Relaxed point defects in LuTe2 (C2/m)

Each is one defect in a periodic cell, named by the atoms that it adds and removes. Nearby atoms may have rearranged, and its site needn't be the most stable one. Unless it was free, the lattice is the bulk crystal's, which may come from another functional.

Te in place of one Lu atom (Lu15Te33, charge -3), relaxed in r2SCAN:
48
Lattice="0.9265 8.6064 -5.9381 0.9265 -8.6064 -5.9381 -15.838 0 0.0048" pbc="T T T"
Te -11.986 -0.007 -10.689
Te -5.46 0.015 -10.596
Te -9.322 -2.122 -10.204
Te -1.242 0.001 -10.236
Te -9.326 2.123 -10.21
Te -11.729 -4.309 -7.571
Te -3.893 -2.145 -7.612
Te -3.895 2.113 -7.619
Te -11.739 4.319 -7.574
Te -11.589 0.006 -7.411
Te 0.283 -6.442 -7.272
Te -7.468 -4.28 -7.259
Lu -1.818 -4.316 -7.266
Te -7.435 0.012 -7.259
Te -7.475 4.307 -7.254
Lu -1.816 4.279 -7.267
Te 0.273 6.392 -7.291
Lu -9.557 -6.453 -7.165
Te 0.342 -2.18 -7.2
Lu -9.574 -2.12 -7.187
Lu -1.762 -0.014 -7.249
Lu -9.571 2.138 -7.187
Te 0.346 2.145 -7.2
Lu -9.575 6.47 -7.166
Lu -4.262 -6.439 -4.654
Te -6.381 -4.286 -4.679
Te -6.384 0.011 -4.679
Lu -4.252 2.162 -4.651
Te -6.384 4.299 -4.673
Lu -4.279 6.454 -4.652
Te -14.584 -6.398 -4.59
Lu -12.22 -4.313 -4.635
Te -14.34 -2.161 -4.647
Lu -4.257 -2.148 -4.648
Lu -12.156 0.003 -4.621
Te -14.343 2.161 -4.645
Lu -12.225 4.321 -4.632
Te -14.583 6.406 -4.59
Te -2.142 -4.305 -4.304
Te -10.095 -2.245 -4.251
Te -2.15 0.008 -4.299
Te -10.098 2.254 -4.255
Te -2.147 4.324 -4.302
Te -12.449 0.016 -1.767
Te -4.842 -2.16 -1.678
Te -4.838 2.119 -1.683
Te -8.389 0.004 -1.289
Lu -2.72 -0.028 -1.33

Te in place of one Lu atom (Lu15Te33, charge -2, atomic moments summing to 0.6 μB), relaxed in r2SCAN:
48
Lattice="0.9265 8.6064 -5.9381 0.9265 -8.6064 -5.9381 -15.838 0 0.0048" pbc="T T T"
Te -11.78 -0.162 -10.629
Te -5.504 -0.198 -10.565
Te -9.303 -2.212 -10.193
Te -1.274 -0.152 -10.244
Te -9.353 2 -10.204
Te -11.728 -4.188 -7.569
Te -3.844 -2.01 -7.62
Te -3.859 2.271 -7.631
Te -11.737 4.433 -7.569
Te -11.678 0.09 -7.448
Te 0.387 -6.288 -7.271
Te -7.476 -4.156 -7.256
Lu -1.777 4.439 -7.261
Te 0.344 6.609 -7.298
Lu -9.576 -6.326 -7.153
Lu -1.731 -4.145 -7.242
Lu -9.567 -2.015 -7.155
Te 0.4 -1.976 -7.237
Te -7.465 0.149 -7.226
Lu -1.724 0.145 -7.25
Lu -9.591 2.268 -7.196
Te 0.383 2.34 -7.236
Te -7.483 4.437 -7.238
Lu -9.571 6.593 -7.157
Lu -4.326 -6.625 -4.687
Te -6.428 -4.485 -4.665
Te -14.372 -2.27 -4.655
Lu -4.309 -2.308 -4.675
Te -14.375 2.046 -4.664
Lu -4.291 1.987 -4.68
Te -6.416 4.101 -4.661
Te -14.537 6.266 -4.653
Lu -4.314 6.287 -4.674
Te -14.523 -6.541 -4.635
Lu -12.242 -4.385 -4.633
Te -6.415 -0.177 -4.642
Lu -12.213 -0.08 -4.613
Lu -12.231 4.187 -4.629
Te -2.192 -4.466 -4.296
Te -2.175 -0.153 -4.3
Te -2.167 4.161 -4.298
Te -10.115 -2.278 -4.238
Te -10.124 2.092 -4.248
Te -4.812 -2.014 -1.687
Te -12.559 0.116 -1.73
Te -4.776 2.305 -1.693
Te -8.394 0.147 -1.273
Lu -2.695 0.133 -1.323

Te in place of one Lu atom (Lu31Te65, charge +1), relaxed in r2SCAN:
96
Lattice="1.8529 8.6064 -11.8762 1.8529 -8.6064 -11.8762 -15.838 0 0.0048" pbc="T T T"
Te -9.719 0.01 -22.462
Te -3.824 0.007 -22.407
Te 0.509 0.007 -22.106
Te -1.988 -2.146 -19.447
Te -9.826 0.004 -19.443
Te -1.987 2.15 -19.448
Lu -7.707 -2.168 -19.076
Te 2.326 -2.148 -19.131
Te -5.572 0.001 -19.119
Lu 0.159 0.002 -19.111
Lu -7.704 2.175 -19.075
Te 2.326 2.151 -19.13
Lu -10.5 -4.296 -16.486
Te -4.742 -4.295 -16.487
Te -12.678 -2.159 -16.48
Lu -2.579 -2.146 -16.508
Lu -10.556 0.007 -16.472
Te -4.733 0.003 -16.472
Te -12.677 2.177 -16.479
Lu -2.581 2.154 -16.507
Lu -10.499 4.317 -16.487
Te -4.743 4.307 -16.486
Te -0.43 -4.301 -16.164
Te -8.368 -2.126 -16.164
Te -0.43 0.005 -16.169
Te -8.37 2.144 -16.165
Te -0.429 4.309 -16.164
Te -2.903 -6.455 -13.501
Te -10.817 -4.302 -13.484
Te -2.905 -2.151 -13.506
Te -10.829 0.004 -13.497
Te -2.905 2.157 -13.506
Te -10.818 4.309 -13.486
Te -2.901 6.461 -13.499
Te 1.431 -6.454 -13.203
Te -6.493 -4.285 -13.211
Lu -0.762 -4.294 -13.177
Lu -8.669 -2.146 -13.168
Te 1.41 -2.15 -13.192
Te -6.513 0.004 -13.186
Lu -0.758 0.004 -13.173
Lu -8.67 2.155 -13.172
Te 1.411 2.155 -13.192
Te -6.493 4.292 -13.212
Lu -0.762 4.3 -13.177
Te 1.43 6.461 -13.2
Lu -8.639 -6.438 -13.143
Lu -8.639 6.444 -13.145
Lu -3.508 -6.465 -10.561
Te -13.607 -6.4 -10.551
Te -5.673 -4.306 -10.556
Lu -3.505 -2.148 -10.559
Lu -11.445 0.01 -10.559
Lu -3.505 2.157 -10.562
Te -5.675 4.319 -10.555
Te -13.602 6.417 -10.55
Lu -3.51 6.477 -10.558
Lu -11.36 -4.237 -10.537
Te -13.595 -2.164 -10.538
Te -5.659 0.006 -10.542
Te -13.599 2.18 -10.537
Lu -11.36 4.246 -10.538
Te -9.304 -6.445 -10.209
Te -1.353 -4.311 -10.23
Te -9.253 -2.109 -10.217
Te -1.355 0.006 -10.227
Te -9.248 2.122 -10.219
Te -1.356 4.321 -10.23
Te -9.308 6.459 -10.211
Te -11.736 -4.297 -7.551
Te -3.836 -2.152 -7.565
Te -11.747 0.003 -7.569
Te -3.837 2.154 -7.566
Te -11.74 4.303 -7.552
Te -7.412 -4.276 -7.268
Te -7.415 4.282 -7.268
Lu -1.697 -4.306 -7.23
Te 0.469 -2.154 -7.246
Lu -9.589 -2.142 -7.202
Te -7.437 0.003 -7.243
Lu -1.692 0.002 -7.23
Lu -9.592 2.15 -7.205
Te 0.47 2.157 -7.246
Lu -1.698 4.311 -7.23
Lu -12.403 0.006 -4.676
Te -14.529 -2.153 -4.594
Lu -4.436 -2.148 -4.625
Te -6.596 0.003 -4.595
Te -14.529 2.17 -4.593
Lu -4.438 2.153 -4.624
Te -10.229 -2.118 -4.27
Te -2.284 0.003 -4.283
Te -10.233 2.133 -4.27
Te -12.632 0.003 -1.593
Te -8.348 0.002 -1.309
Lu -2.619 0.005 -1.297
